Relaxed structures: C2/m TiO(001) on P63mc GaN(11-20)

3 cells of TiO(001) on 2 of GaN(11-20), with [1-10] along [0001]; the film is strained by +2.0% and −2.6% in the plane and −0.2% along its normal. The learned potential PET-MAD placed the film on the substrate, for up to three pairs of terminations. DFT then relaxed up to 6 Å on each side of the interface, with the rest of the substrate held and the rest of the film rigid, and the same atoms of each slab alone.

The interface (48 Ga, 48 N, 45 O and 45 Ti atoms), relaxed in r2SCAN+rVV10:
186
Lattice="5.1828 0 0 0 11.0241 0 0 0 48" pbc="T T F"
N 3.25 0.934 6.598
N 0.658 4.575 6.599
N 3.25 6.446 6.598
N 0.658 10.087 6.599
Ga 5.057 0.725 6.826
Ga 2.465 4.783 6.824
Ga 5.057 6.237 6.826
Ga 2.465 10.295 6.824
Ga 2.592 1.857 8.147
Ga 5.181 3.653 8.146
Ga 2.592 7.369 8.147
Ga 5.181 9.165 8.146
N 0.642 1.835 8.185
N 3.233 3.675 8.185
N 0.642 7.347 8.185
N 3.233 9.187 8.185
N 3.223 0.927 9.774
Ga 5.177 0.911 9.802
N 0.632 4.583 9.774
Ga 2.586 4.6 9.802
N 3.223 6.439 9.774
Ga 5.177 6.424 9.802
N 0.632 10.095 9.774
Ga 2.586 10.112 9.802
N 0.639 1.837 11.369
Ga 2.591 1.837 11.369
Ga 0 3.675 11.369
N 3.23 3.675 11.369
N 0.639 7.349 11.369
Ga 2.591 7.349 11.369
Ga 0 9.187 11.369
N 3.23 9.187 11.369
Ga 0 0.919 12.96
N 3.23 0.919 12.96
N 0.639 4.593 12.96
Ga 2.591 4.593 12.96
Ga 0 6.431 12.96
N 3.23 6.431 12.96
N 0.639 10.105 12.96
Ga 2.591 10.105 12.96
N 0.639 1.837 14.552
Ga 2.591 1.837 14.552
Ga 0 3.675 14.552
N 3.23 3.675 14.552
N 0.639 7.349 14.552
Ga 2.591 7.349 14.552
Ga 0 9.187 14.552
N 3.23 9.187 14.552
Ga 0 0.919 16.143
N 3.23 0.919 16.143
N 0.639 4.593 16.143
Ga 2.591 4.593 16.143
Ga 0 6.431 16.143
N 3.23 6.431 16.143
N 0.639 10.105 16.143
Ga 2.591 10.105 16.143
N 0.639 1.837 17.734
Ga 2.591 1.837 17.734
Ga 0 3.675 17.734
N 3.23 3.675 17.734
N 0.639 7.349 17.734
Ga 2.591 7.349 17.734
Ga 0 9.187 17.734
N 3.23 9.187 17.734
N 3.226 0.916 19.328
Ga 5.181 0.921 19.348
N 0.649 4.596 19.31
Ga 2.6 4.591 19.319
N 3.233 6.423 19.307
Ga 5.179 6.436 19.308
N 0.628 10.117 19.328
Ga 2.579 10.104 19.315
Ga 2.593 1.817 20.919
N 3.252 3.644 20.889
Ga 0.014 3.653 20.865
N 0.643 7.392 20.861
Ga 2.587 7.351 20.89
N 3.204 9.188 20.898
Ga 5.151 9.217 20.927
N 0.633 1.817 20.995
N 0.724 4.646 22.398
N 3.269 6.395 22.418
Ga 0.013 6.463 22.418
N 3.203 0.863 22.526
Ga 2.667 4.578 22.497
Ga 2.517 10.046 22.495
N 0.573 10.123 22.549
Ga 5.157 0.926 22.654
Ga 0.044 3.743 23.857
Ga 2.527 1.878 23.976
N 3.333 3.595 24.033
N 0.637 7.311 23.983
N 3.128 9.084 24.017
Ga 2.715 7.137 24.15
Ga 5.107 9.21 24.194
N 0.644 1.961 24.358
O 3.212 0.958 25.707
O 0.049 4.648 25.73
Ti 0.693 6.577 25.736
Ti 2.656 9.958 25.706
Ti 4.273 2.76 25.972
O 1.651 8.308 26.246
Ti 3.378 5.425 26.538
Ti 1.484 1.728 26.715
O 2.605 3.516 26.861
O 4.386 7.193 26.948
Ti 5.051 9.146 26.887
O 0.987 10.823 26.915
Ti 4.353 0.58 27.692
Ti 0.902 4.251 27.666
Ti 2.662 7.872 27.837
O 2.599 1.315 28.516
O 4.347 4.978 28.51
Ti 3.697 3.05 28.638
O 0.916 8.638 28.691
Ti 1.948 10.411 28.735
Ti 0.211 6.72 28.784
Ti 0.911 2.04 29.492
O 1.904 3.818 29.529
Ti 2.671 5.684 29.501
O 0.16 0.165 29.576
O 3.62 7.493 29.636
Ti 4.385 9.406 29.563
O 4.432 2.744 30.479
O 0.984 6.37 30.524
O 2.709 10.106 30.517
O 1.823 1.638 31.422
O 3.55 5.312 31.422
O 0.095 8.987 31.422
Ti 2.758 3.457 31.487
Ti 4.485 7.132 31.487
Ti 1.03 10.806 31.487
Ti 0.025 2.362 32.286
Ti 1.753 6.037 32.286
Ti 3.481 9.712 32.286
O 4.479 0.496 32.401
O 1.024 4.171 32.401
O 2.752 7.846 32.401
Ti 2.759 1.234 33.27
Ti 4.487 4.909 33.27
Ti 1.031 8.583 33.27
O 1.039 1.978 34.137
O 2.767 5.652 34.137
O 4.494 9.327 34.137
Ti 0.311 0.112 34.246
Ti 2.038 3.787 34.246
Ti 3.766 7.462 34.246
O 3.7 0.829 35.117
Ti 4.49 2.685 35.054
O 0.245 4.504 35.117
Ti 1.035 6.36 35.054
O 1.973 8.178 35.117
Ti 2.762 10.034 35.054
O 2.817 3.415 36.042
O 4.544 7.09 36.042
O 1.089 10.765 36.042
Ti 4.579 0.449 36.988
O 0.168 2.328 36.959
Ti 1.124 4.124 36.988
O 1.896 6.003 36.959
Ti 2.851 7.799 36.988
O 3.623 9.678 36.959
Ti 3.574 3.092 37.839
Ti 0.119 6.767 37.839
Ti 1.846 10.442 37.839
O 2.851 1.194 37.915
O 4.578 4.869 37.915
O 1.123 8.543 37.915
Ti 1.128 1.916 38.793
Ti 2.856 5.591 38.793
Ti 4.583 9.265 38.793
O 4.554 2.664 39.689
O 1.099 6.338 39.689
O 2.827 10.013 39.689
Ti 3.861 0.747 39.867
Ti 0.406 4.422 39.867
Ti 2.133 8.097 39.867
O 2.11 1.509 40.575
O 3.838 5.183 40.575
O 0.383 8.858 40.575
Ti 2.815 3.426 40.661
Ti 4.543 7.101 40.661
Ti 1.087 10.776 40.661
O 4.744 0.411 41.417
O 1.289 4.086 41.417
O 3.017 7.76 41.417

The strained slab of C2/m TiO(001) alone (45 O and 45 Ti atoms), relaxed in r2SCAN+rVV10:
90
Lattice="5.1828 0 0 0 11.0241 0 0 0 28.8" pbc="T T F"
O 3.332 0.999 6.618
O 5.06 4.674 6.618
O 1.604 8.349 6.618
Ti 4.259 2.808 6.81
Ti 0.804 6.483 6.81
Ti 2.532 10.158 6.81
Ti 1.691 1.707 7.615
O 2.561 3.54 7.604
Ti 3.419 5.381 7.615
O 4.289 7.215 7.604
Ti 5.146 9.056 7.615
O 0.834 10.89 7.604
Ti 4.303 0.577 8.491
Ti 0.848 4.252 8.491
Ti 2.575 7.927 8.491
Ti 3.662 3.065 9.419
Ti 0.207 6.74 9.419
Ti 1.934 10.415 9.419
O 2.578 1.324 9.458
O 4.305 4.999 9.458
O 0.85 8.674 9.458
O 0.136 0.161 10.319
Ti 0.836 2.072 10.331
O 1.863 3.836 10.319
Ti 2.563 5.747 10.331
O 3.591 7.51 10.319
Ti 4.291 9.421 10.331
O 4.362 2.76 11.285
O 0.906 6.435 11.285
O 2.634 10.11 11.285
O 1.762 1.665 12.201
O 3.489 5.339 12.201
O 0.034 9.014 12.201
Ti 2.697 3.484 12.265
Ti 4.425 7.159 12.265
Ti 0.97 10.833 12.265
Ti 5.147 2.39 13.065
Ti 1.692 6.064 13.065
Ti 3.42 9.739 13.065
O 4.418 0.524 13.18
O 0.963 4.198 13.18
O 2.691 7.873 13.18
Ti 2.698 1.261 14.048
Ti 4.426 4.936 14.048
Ti 0.971 8.61 14.048
O 0.978 2.005 14.916
O 2.706 5.68 14.916
O 4.433 9.354 14.916
Ti 0.25 0.139 15.025
Ti 1.977 3.814 15.025
Ti 3.705 7.489 15.025
Ti 4.429 2.712 15.832
Ti 0.974 6.387 15.832
Ti 2.702 10.062 15.832
O 3.64 0.856 15.895
O 0.185 4.531 15.895
O 1.912 8.205 15.895
O 2.756 3.442 16.82
O 4.484 7.117 16.82
O 1.028 10.792 16.82
O 0.108 2.355 17.738
O 1.835 6.03 17.738
O 3.563 9.705 17.738
Ti 4.518 0.476 17.767
Ti 1.063 4.151 17.767
Ti 2.791 7.826 17.767
Ti 3.513 3.12 18.617
Ti 0.058 6.794 18.617
Ti 1.786 10.469 18.617
O 2.79 1.221 18.694
O 4.518 4.896 18.694
O 1.062 8.57 18.694
Ti 1.067 1.943 19.572
Ti 2.795 5.618 19.572
Ti 4.523 9.293 19.572
O 4.494 2.691 20.468
O 1.038 6.365 20.468
O 2.766 10.04 20.468
Ti 3.8 0.774 20.646
Ti 0.345 4.449 20.646
Ti 2.073 8.124 20.646
O 2.05 1.536 21.353
Ti 2.754 3.453 21.439
O 3.777 5.21 21.353
Ti 4.482 7.128 21.439
O 0.322 8.885 21.353
Ti 1.027 10.803 21.439
O 4.684 0.438 22.195
O 1.228 4.113 22.195
O 2.956 7.787 22.195

The interface (48 Ga, 48 N, 45 O and 45 Ti atoms), relaxed in r2SCAN+rVV10:
186
Lattice="5.1828 0 0 0 11.0241 0 0 0 48" pbc="T T F"
N 3.25 0.934 6.738
N 0.658 4.575 6.739
N 3.25 6.446 6.738
N 0.658 10.087 6.739
Ga 5.057 0.725 6.967
Ga 2.465 4.783 6.965
Ga 5.057 6.237 6.967
Ga 2.465 10.295 6.965
N 0.642 1.835 8.325
Ga 2.592 1.857 8.287
N 3.233 3.675 8.325
Ga 5.181 3.653 8.286
N 0.642 7.347 8.325
Ga 2.592 7.369 8.287
N 3.233 9.187 8.325
Ga 5.181 9.165 8.286
N 3.223 0.927 9.915
Ga 5.177 0.911 9.943
N 0.632 4.583 9.915
Ga 2.586 4.6 9.942
N 3.223 6.439 9.915
Ga 5.177 6.424 9.943
N 0.632 10.095 9.915
Ga 2.586 10.112 9.942
N 0.639 1.837 11.509
Ga 2.591 1.837 11.509
Ga 0 3.675 11.509
N 3.23 3.675 11.509
N 0.639 7.349 11.509
Ga 2.591 7.349 11.509
Ga 0 9.187 11.509
N 3.23 9.187 11.509
Ga 0 0.919 13.101
N 3.23 0.919 13.101
N 0.639 4.593 13.101
Ga 2.591 4.593 13.101
Ga 0 6.431 13.101
N 3.23 6.431 13.101
N 0.639 10.105 13.101
Ga 2.591 10.105 13.101
N 0.639 1.837 14.692
Ga 2.591 1.837 14.692
Ga 0 3.675 14.692
N 3.23 3.675 14.692
N 0.639 7.349 14.692
Ga 2.591 7.349 14.692
Ga 0 9.187 14.692
N 3.23 9.187 14.692
Ga 0 0.919 16.283
N 3.23 0.919 16.283
N 0.639 4.593 16.283
Ga 2.591 4.593 16.283
Ga 0 6.431 16.283
N 3.23 6.431 16.283
N 0.639 10.105 16.283
Ga 2.591 10.105 16.283
N 0.639 1.837 17.874
Ga 2.591 1.837 17.874
Ga 0 3.675 17.874
N 3.23 3.675 17.874
N 0.639 7.349 17.874
Ga 2.591 7.349 17.874
Ga 0 9.187 17.874
N 3.23 9.187 17.874
Ga 5.175 0.915 19.432
N 0.647 10.102 19.444
N 3.227 0.919 19.456
N 0.633 4.591 19.477
Ga 2.588 4.598 19.484
Ga 0.008 6.424 19.479
N 3.237 6.429 19.469
Ga 2.595 10.103 19.456
N 0.621 1.874 20.967
Ga 2.562 1.878 21.01
Ga 0.031 9.132 21.004
N 3.268 9.16 21.015
N 3.193 3.722 21.125
Ga 5.156 3.705 21.081
N 0.658 7.3 21.097
Ga 2.612 7.33 21.073
Ga 5.177 0.858 22.502
N 0.73 10.09 22.508
N 3.23 0.927 22.574
Ga 2.662 10.118 22.584
N 3.252 6.462 22.71
N 0.564 4.596 22.756
Ga 2.526 4.633 22.772
Ga 0.029 6.457 22.772
N 0.556 1.705 24.023
Ga 2.385 1.86 24.029
Ga 4.957 3.408 24.117
Ga 0.185 9.286 24.138
Ga 2.711 7.532 24.229
N 3.44 9.353 24.189
N 0.777 7.451 24.334
N 3.054 3.629 24.362
O 1.315 10.152 25.481
O 3.577 6.658 25.68
Ti 3.139 10.509 25.926
O 0.26 3.319 25.96
O 2.859 1.508 26.319
Ti 2.065 3.696 26.302
Ti 0.149 7.136 26.306
O 1.197 5.484 26.566
O 4.373 9.082 26.628
Ti 4.572 2.415 27.299
Ti 0.959 9.863 27.332
Ti 2.895 6.239 27.416
O 5.17 0.553 27.52
O 3.521 4.271 27.521
O 1.652 7.935 27.468
Ti 1.791 1.291 28.236
Ti 0.042 5.007 28.347
Ti 3.404 8.748 28.327
O 3.522 2.042 29.101
O 1.783 5.736 29.175
O 0.003 9.401 29.192
Ti 4.171 0.132 29.32
Ti 2.414 3.775 29.256
Ti 0.67 7.466 29.285
O 0.777 0.899 30.147
Ti 0.037 2.776 30.102
Ti 3.477 6.467 30.137
Ti 1.734 10.148 30.112
O 4.205 4.553 30.153
O 2.467 8.25 30.167
O 1.683 3.48 31.08
O 5.138 7.154 31.08
O 3.41 10.829 31.08
O 4.295 2.39 32.008
O 2.568 6.065 32.008
O 0.84 9.74 32.008
Ti 5.088 0.535 32.073
Ti 3.36 4.21 32.073
Ti 1.632 7.885 32.073
Ti 0.91 3.115 32.872
Ti 4.365 6.79 32.872
Ti 2.637 10.465 32.872
O 1.639 1.249 32.987
O 5.094 4.924 32.987
O 3.366 8.599 32.987
Ti 3.359 1.987 33.855
Ti 1.631 5.662 33.855
Ti 5.086 9.336 33.855
O 5.079 2.731 34.723
O 3.351 6.405 34.723
O 1.624 10.08 34.723
Ti 0.624 0.865 34.832
Ti 4.08 4.54 34.832
Ti 2.352 8.214 34.832
Ti 1.628 3.438 35.64
Ti 5.083 7.113 35.64
Ti 3.355 10.787 35.64
O 2.417 1.582 35.703
O 0.69 5.257 35.703
O 4.145 8.931 35.703
O 5.029 0.493 36.624
O 3.301 4.168 36.624
O 1.574 7.842 36.624
O 0.755 3.073 37.537
O 4.21 6.748 37.537
O 2.482 10.423 37.537
Ti 1.535 1.198 37.557
Ti 4.991 4.873 37.557
Ti 3.263 8.547 37.557
O 3.3 1.96 38.43
O 1.573 5.635 38.43
O 5.028 9.309 38.43
Ti 4.239 0.157 38.453
Ti 2.512 3.832 38.453
Ti 0.784 7.507 38.453
Ti 5.022 2.697 39.431
Ti 3.294 6.371 39.431
Ti 1.567 10.046 39.431
Ti 2.449 1.593 40.254
O 1.541 3.41 40.34
Ti 0.721 5.267 40.254
O 4.996 7.085 40.34
Ti 4.176 8.942 40.254
O 3.268 10.76 40.34
Ti 4.942 0.477 41.094
Ti 3.215 4.152 41.094
Ti 1.487 7.827 41.094
O 4.082 2.311 41.297
O 2.354 5.986 41.297
O 0.627 9.66 41.297

The strained slab of C2/m TiO(001) alone (45 O and 45 Ti atoms), relaxed in r2SCAN+rVV10:
90
Lattice="5.1828 0 0 0 11.0241 0 0 0 28.8" pbc="T T F"
O 0.325 2.858 6.662
O 3.78 6.533 6.662
O 2.052 10.208 6.662
Ti 1.884 3.533 7.341
Ti 0.157 7.208 7.341
Ti 3.612 10.883 7.341
O 2.854 1.755 7.429
O 1.127 5.43 7.429
O 4.582 9.105 7.429
Ti 4.586 2.509 8.168
Ti 2.858 6.184 8.168
Ti 1.131 9.858 8.168
O 0.064 0.579 8.371
O 3.519 4.254 8.371
O 1.791 7.929 8.371
Ti 1.833 1.323 9.22
Ti 0.105 4.998 9.22
Ti 3.56 8.672 9.22
O 3.579 2.063 10.06
O 1.851 5.737 10.06
O 0.124 9.412 10.06
Ti 4.193 0.116 10.163
Ti 2.465 3.79 10.163
Ti 0.738 7.465 10.163
O 0.802 0.887 11.042
Ti 0.09 2.795 11.027
O 4.257 4.562 11.042
Ti 3.546 6.47 11.027
O 2.529 8.236 11.042
Ti 1.818 10.145 11.027
O 1.744 3.48 11.976
O 0.017 7.155 11.976
O 3.472 10.83 11.976
O 4.357 2.391 12.904
O 2.629 6.066 12.904
O 0.902 9.741 12.904
Ti 5.149 0.536 12.969
Ti 3.421 4.21 12.969
Ti 1.694 7.885 12.969
Ti 0.971 3.116 13.768
Ti 4.426 6.791 13.768
Ti 2.699 10.465 13.768
O 1.7 1.25 13.883
O 5.155 4.925 13.883
O 3.428 8.599 13.883
Ti 3.42 1.988 14.751
Ti 1.693 5.662 14.751
Ti 5.148 9.337 14.751
O 5.141 2.731 15.619
O 3.413 6.406 15.619
O 1.685 10.081 15.619
Ti 0.686 0.866 15.728
Ti 4.141 4.54 15.728
Ti 2.414 8.215 15.728
Ti 1.689 3.439 16.536
Ti 5.145 7.113 16.536
Ti 3.417 10.788 16.536
O 2.479 1.583 16.599
O 0.751 5.257 16.599
O 4.206 8.932 16.599
O 5.091 0.494 17.52
O 3.363 4.168 17.52
O 1.635 7.843 17.52
O 0.816 3.074 18.433
O 4.272 6.749 18.433
O 2.544 10.424 18.433
Ti 1.597 1.199 18.453
Ti 5.052 4.873 18.453
Ti 3.325 8.548 18.453
Ti 4.301 0.158 19.349
O 3.362 1.961 19.326
Ti 2.574 3.833 19.349
O 1.634 5.636 19.326
Ti 0.846 7.507 19.349
O 5.089 9.31 19.326
Ti 5.083 2.697 20.327
Ti 3.356 6.372 20.327
Ti 1.628 10.047 20.327
Ti 2.51 1.593 21.15
O 1.602 3.411 21.236
Ti 0.783 5.268 21.15
O 5.057 7.086 21.236
Ti 4.238 8.943 21.15
O 3.33 10.76 21.236
Ti 5.004 0.478 21.99
Ti 3.277 4.153 21.99
Ti 1.549 7.827 21.99
O 4.144 2.312 22.193
O 2.416 5.987 22.193
O 0.689 9.661 22.193
